Relaxed point defects in LaTlCu6Al8O24 (Pm-3)

Each is one defect in a periodic cell, named by the atoms that it adds and removes. Nearby atoms may have rearranged, and its site needn't be the most stable one. Unless it was free, the lattice is the bulk crystal's, which may come from another functional.

One O vacancy (Al16Cu12La2O47Tl2), relaxed in r2SCAN:
79
Lattice="-7.1512 -7.1512 0 0 7.1512 7.1512 -7.1512 0 -7.1512" pbc="T T T"
O -10.727 -4.831 -5.774
O -10.727 -2.351 -5.765
Al -12.511 -5.353 -5.374
Al -8.932 -1.827 -5.361
O -7.132 -1.268 -4.938
O -7.156 1.276 -4.941
O -12.947 -3.588 -4.835
O -8.506 -3.588 -4.835
Tl -10.727 -3.606 -3.667
Cu -10.727 -7.133 -3.569
O -11.984 -5.76 -3.585
O -9.469 -5.76 -3.585
Cu -7.104 0.026 -3.591
O -11.968 -1.478 -3.519
O -9.486 -1.478 -3.519
Cu -10.727 -0.046 -3.526
O -13.005 -3.557 -2.31
O -8.449 -3.557 -2.31
O -7.051 -1.227 -2.227
O -7.139 1.282 -2.217
Al -12.742 -1.779 -1.872
Al -8.712 -1.779 -1.872
Al -8.973 -5.308 -1.798
Al -5.306 -1.792 -1.781
Al -8.954 1.789 -1.798
Al -5.33 1.843 -1.798
O -10.727 -4.56 -1.517
O -12.071 -0.091 -1.293
O -9.382 -0.091 -1.293
O -4.891 0.043 -1.255
O -2.261 0.043 -1.255
O -8.554 -2.236 -0.067
O -5.748 4.915 -0.067
O -8.477 -4.98 0.007
O -5.88 -4.967 -0.014
Cu -7.196 -3.596 -0.011
O -5.907 -2.195 -0.007
Cu -10.727 -0.04 -0.005
La -7.127 0.017 0.011
Cu -3.576 -0.002 0.039
La -0.024 0.017 0.011
O -8.423 2.184 -0.014
O -5.826 2.171 0.007
Cu -10.727 3.555 0.006
Cu -7.106 3.555 -0.011
O -8.396 4.956 -0.007
Cu -3.576 3.605 0.099
O -12.088 0.005 1.262
O -9.366 0.005 1.262
O -4.936 -0.041 1.309
O -2.215 -0.041 1.309
O -3.576 2.268 1.5
O -3.576 4.854 1.466
Al -8.979 -1.787 1.812
Al -5.371 -1.827 1.79
Al -8.943 1.798 1.777
Al -5.322 1.773 1.828
Al -1.829 1.773 1.828
Al -5.323 5.364 1.812
O -7.17 -1.268 2.213
O -7.146 1.276 2.21
O -5.775 3.575 2.299
O -1.376 3.575 2.299
Cu -7.199 0.026 3.56
O -4.85 1.329 3.613
O -2.301 1.329 3.613
Cu -7.113 3.562 3.557
Tl -3.576 3.552 3.557
Cu -0.038 3.562 3.557
O -4.821 5.805 3.596
O -2.33 5.805 3.596
O -5.728 3.577 4.796
O -1.424 3.577 4.796
O -7.251 -1.227 4.925
O -7.164 1.282 4.935
Al -5.348 1.789 5.354
Al -1.845 5.359 5.37
O -3.576 2.291 5.797
O -3.576 4.814 5.802
